Relaxed surfaces of HgBeO2 (I-42d)

Miller indices refer to the conventional cell with roughly a = 4.8 Å, c = 8.0 Å. A slab's termination, or an adsorbate's site, needn't be the most stable one. Unless it was free, the lattice is the bulk crystal's, which may come from another functional.

A (110) slab (8 Be, 8 Hg and 16 O atoms), relaxed in r2SCAN+rVV10:
32
Lattice="5.1125 0 0 -0.8125 5.0475 0 0 0 26.4969" pbc="T T F"
O 2.795 4.481 7.039
Hg 1.753 2.752 7.23
O 0.184 1.481 7.744
Be 4.106 4.98 7.667
O -0.169 4.042 8.607
Hg 2.384 0.237 9.02
Be -0.349 2.456 9.036
O 3.235 2.135 9.465
O 0.673 2.13 10.339
Be 2.245 2.512 10.732
Hg 4.975 0.157 10.78
O 2.331 4.115 11.113
O 2.732 1.593 12.043
Hg 4.627 2.658 12.411
Be 1.816 5.035 12.411
O 0.26 4.68 12.799
O 2.817 4.68 13.698
Hg 2.071 2.658 14.086
Be -0.74 5.035 14.086
O 0.176 1.593 14.454
O -0.225 4.115 15.384
Hg 2.418 0.157 15.717
Be -0.312 2.512 15.765
O 3.229 2.13 16.157
O 0.679 2.135 17.032
Hg 4.94 0.237 17.477
Be 2.207 2.456 17.461
O 2.387 4.042 17.889
O 2.74 1.481 18.753
Be 1.55 4.98 18.83
Hg 4.309 2.752 19.267
O 0.239 4.481 19.458

A (102) slab (14 Be, 14 Hg and 28 O atoms), relaxed in r2SCAN+rVV10:
56
Lattice="4.6887 0 0 0 12.1868 0 0 0 23.8039" pbc="T T F"
O 4.267 2.009 6.551
Hg 3.785 0.175 6.967
O 3.027 10.546 7.342
O 4.212 4.563 7.414
Be 4.654 3.077 7.528
Hg 4.628 9.176 7.607
Be 4.596 6.029 7.789
O 3.598 7.168 7.825
Hg 2.392 4.252 8.476
O 1.23 6.185 8.619
O 1.706 8.822 8.844
O 0.75 2.809 8.884
Be 2.4 7.314 8.87
Be 2.322 10.355 8.873
Hg 2.169 1.142 9.127
O 1.152 11.41 9.187
O 3.529 10.459 10.026
O 4.055 0.962 10.321
Be 0.01 11.59 10.337
Be 4.678 2.489 10.387
Hg 0.007 5.45 10.438
Hg 0.059 8.465 10.443
O 2.998 7.086 10.457
O 3.521 3.59 10.651
O 1.213 2.579 11.492
Be 2.38 3.728 11.835
Hg 2.366 9.841 11.778
O 1.746 5.252 11.902
O 0.606 11.345 11.902
Hg 2.366 0.662 12.026
Be 2.38 6.776 11.969
O 1.213 7.924 12.312
O 3.521 6.913 13.153
O 2.998 3.417 13.347
Hg 0.059 2.039 13.36
Hg 0.007 5.053 13.366
Be 4.678 8.015 13.417
O 4.055 9.542 13.483
Be 0.01 11.1 13.466
O 3.529 0.044 13.778
O 1.152 11.281 14.617
Hg 2.169 9.362 14.677
Be 2.322 0.149 14.931
Be 2.4 3.19 14.934
O 0.75 7.695 14.92
O 1.706 1.681 14.96
O 1.23 4.319 15.185
Hg 2.392 6.251 15.328
O 3.598 3.335 15.979
Be 4.596 4.475 16.015
Hg 4.628 1.328 16.197
Be 4.654 7.427 16.276
O 4.212 5.94 16.39
O 3.027 12.144 16.462
Hg 3.785 10.329 16.836
O 4.267 8.495 17.253

A (101) slab (12 Be, 12 Hg and 24 O atoms), relaxed in r2SCAN+rVV10 with the first 18 atoms held:
48
Lattice="5.1125 0 0 -0.8125 8.3334 0 0 0 26.1889" pbc="T T F"
Hg 2.963 1.109 11.086
Hg 0 5.276 11.086
O 2.466 3.284 11.588
O -0.496 7.45 11.588
Hg 0.406 2.428 12.09
Hg 2.556 6.595 12.09
O 2.384 0.089 13.048
O 4.534 4.256 13.048
Be 2.963 3.747 13.094
Be 0 7.914 13.094
O 4.94 0.809 13.596
O 1.978 4.975 13.596
Be 3.369 0.9 14.099
O 2.872 2.475 14.144
Be 0.406 5.066 14.099
O -0.09 6.642 14.144
Hg 0.813 2.219 15.103
Hg 2.963 6.385 15.103
O 0.379 6.494 6.66
Hg -0.381 8.281 7.135
O 4.814 1.819 7.548
Hg 2.803 1.915 7.979
Hg -0.38 5.206 7.993
O 1.521 3.117 9.026
Be 0.074 2.503 9.083
O 3.708 7.26 9.135
O 4.105 3.805 9.414
Be 2.251 6.953 9.415
O 1.162 8.057 9.579
Be 2.511 3.949 10.032
O 1.987 5.508 10.065
Be -0.407 8.089 10.068
O -0.089 1.351 10.191
O 0.085 4.484 15.539
O 3.448 0.144 15.692
Hg 0.362 7.721 15.898
Hg 3.548 3.161 16.535
Be 0.802 4.507 16.984
O 2.333 5.147 17.008
O 0.873 2.956 17.322
Be 3.965 0.34 17.512
O 0.522 0.433 17.595
Be 1.495 1.66 17.779
O 3.019 1.531 17.886
Be 3.379 5.904 17.869
O -0.302 5.381 18.003
O 2.956 7.321 18.414
Hg 0.993 6.808 18.702

A (101) slab (12 Be, 12 Hg and 24 O atoms), relaxed in r2SCAN+rVV10 with the first 18 atoms held:
48
Lattice="4.6887 0 0 0 9.0867 0 0 0 26.1889" pbc="T T F"
O 0.64 0.686 11.086
O 2.984 5.229 11.086
Hg 0 3.791 11.588
Hg 2.344 8.334 11.588
O 3.517 2.078 12.546
O 1.172 6.621 12.546
Be 0 0.914 12.592
Be 2.344 5.458 12.592
O 1.705 4.019 13.094
O 4.049 8.563 13.094
O 1.172 1.418 13.642
Be 2.344 2.581 13.596
O 3.517 5.961 13.642
Be 0 7.124 13.596
Hg 0 4.248 14.601
Hg 2.344 8.791 14.601
O 2.984 2.81 15.103
O 0.64 7.353 15.103
O 2.991 7.719 7.019
Hg 3.59 0.588 7.353
Hg 4.546 6.434 7.675
O 3.639 4.523 8.547
Be 2.236 7.83 8.577
O 1.192 8.985 8.564
O 4.148 1.886 8.93
Be 4.611 3.408 8.866
O 1.678 6.344 8.967
Be 2.397 4.951 9.48
Be 0.136 0.367 9.6
O 1.259 3.746 9.597
O 3.525 8.326 9.663
Hg 2.4 2 10.434
Hg 0.042 6.629 10.609
Hg 0.042 1.41 15.58
Hg 2.4 6.039 15.755
O 3.525 8.799 16.526
O 1.259 4.292 16.592
Be 0.136 7.672 16.589
Be 2.397 3.088 16.709
O 1.678 1.694 17.222
Be 4.611 4.631 17.322
O 4.148 6.153 17.259
Be 2.236 0.209 17.612
O 3.639 3.515 17.642
O 1.192 8.14 17.625
Hg 4.546 1.605 18.514
Hg 3.59 7.451 18.836
O 2.991 0.32 19.169

A (110) slab (12 Be, 12 Hg and 24 O atoms), relaxed in r2SCAN+rVV10 with the first 16 atoms held:
48
Lattice="5.1125 0 0 -0.8125 5.0475 0 0 0 33.1277" pbc="T T F"
O 2.729 4.703 13.701
Be 0 0 14.077
Hg 2.15 2.524 14.077
O 0.09 1.606 14.454
O -0.316 4.13 15.359
Hg 2.556 0 15.735
Be -0.406 2.524 15.735
O 3.135 2.179 16.111
O 0.579 2.179 17.016
Hg 0 0 17.393
Be 2.15 2.524 17.393
O 2.24 4.13 17.769
O 2.646 1.606 18.674
Be 2.556 0 19.05
Hg -0.406 2.524 19.05
O 0.172 4.703 19.427
O 2.733 4.489 7.048
Hg 1.69 2.761 7.244
Be 4.041 4.989 7.681
O 0.122 1.49 7.758
O -0.237 4.051 8.626
Hg 2.323 0.244 9.033
Be 4.696 2.46 9.051
O 3.166 2.147 9.472
O 0.604 2.13 10.351
Be 2.184 2.522 10.743
Hg 4.916 0.123 10.789
O 2.247 4.12 11.121
O 2.669 1.602 12.042
Hg 4.678 2.609 12.426
Be 1.736 5.037 12.419
O 0.176 4.706 12.791
O 2.732 4.706 20.337
Hg 2.121 2.609 20.702
Be 4.292 5.037 20.709
O 0.113 1.602 21.086
O -0.309 4.12 22.007
Hg 2.359 0.123 22.338
Be -0.372 2.522 22.385
O 3.16 2.13 22.777
O 0.61 2.147 23.656
Hg 4.879 0.244 24.094
Be 2.14 2.46 24.077
O 2.319 4.051 24.502
O 2.678 1.49 25.369
Be 1.485 4.989 25.447
Hg 4.246 2.761 25.884
O 0.177 4.489 26.079
